Relaxed surfaces of MgAu8 (C2/m)

Miller indices refer to the conventional cell with roughly a = 5.0 Å, b = 8.8 Å, c = 14.5 Å, beta = 97.3°. A slab's termination, or an adsorbate's site, needn't be the most stable one. Unless it was free, the lattice is the bulk crystal's, which may come from another functional.

A (001) slab (16 Au and 2 Mg atoms), relaxed in RPBE:
18
Lattice="5.0679 0 0 2.534 4.4677 0 0 0 26.5562" pbc="T T F"
Au 0.619 0 7.144
Au 3.147 1.493 7.157
Au 5.681 2.975 7.157
Au 4.845 1.48 9.649
Au 2.311 2.988 9.649
Au 2.333 0 9.689
Mg 4.068 0 11.991
Au 1.522 1.454 12.103
Au 4.056 3.014 12.103
Au 4.474 1.454 14.453
Au 1.94 3.014 14.453
Mg 1.928 0 14.565
Au 3.663 0 16.867
Au 1.151 1.48 16.908
Au 3.685 2.988 16.908
Au 0.309 0 19.412
Au 2.848 1.493 19.399
Au 5.382 2.975 19.399

A (001) slab with O added as an adsorbate (16 Au, 2 Mg and 1 O atoms), relaxed in RPBE with the first 12 atoms held:
19
Lattice="5.0679 0 0 2.534 4.4677 0 0 0 26.5562" pbc="T T F"
Au 0.619 0 5.894
Au 3.147 1.493 5.907
Au 5.681 2.975 5.907
Au 2.333 0 8.439
Au 4.845 1.48 8.399
Au 2.311 2.988 8.399
Mg 4.068 0 10.741
Au 1.522 1.454 10.853
Au 4.056 3.014 10.853
Au 4.474 1.454 13.203
Au 1.94 3.014 13.203
Mg 1.928 0 13.315
Au 3.651 0.001 15.635
Au 1.137 1.496 15.675
Au 3.661 3.014 15.668
Au 2.747 1.531 18.074
Au 5.42 3.12 18.076
Au 2.887 4.407 18.127
O 4.556 1.544 19.294

A (001) slab with O added as an adsorbate (16 Au, 2 Mg and 1 O atoms), relaxed in RPBE with the first 12 atoms held:
19
Lattice="5.0679 0 0 2.534 4.4677 0 0 0 26.5562" pbc="T T F"
Au 0.619 0 5.894
Au 3.147 1.493 5.907
Au 5.681 2.975 5.907
Au 2.333 0 8.439
Au 4.845 1.48 8.399
Au 2.311 2.988 8.399
Mg 4.068 0 10.741
Au 1.522 1.454 10.853
Au 4.056 3.014 10.853
Au 4.474 1.454 13.203
Au 1.94 3.014 13.203
Mg 1.928 0 13.315
Au 3.597 0 15.594
Au 1.101 1.487 15.697
Au 3.635 2.981 15.697
Au 0.31 0 18.115
Au 2.77 1.548 18.168
Au 5.304 2.919 18.168
O 3.643 0 19.43
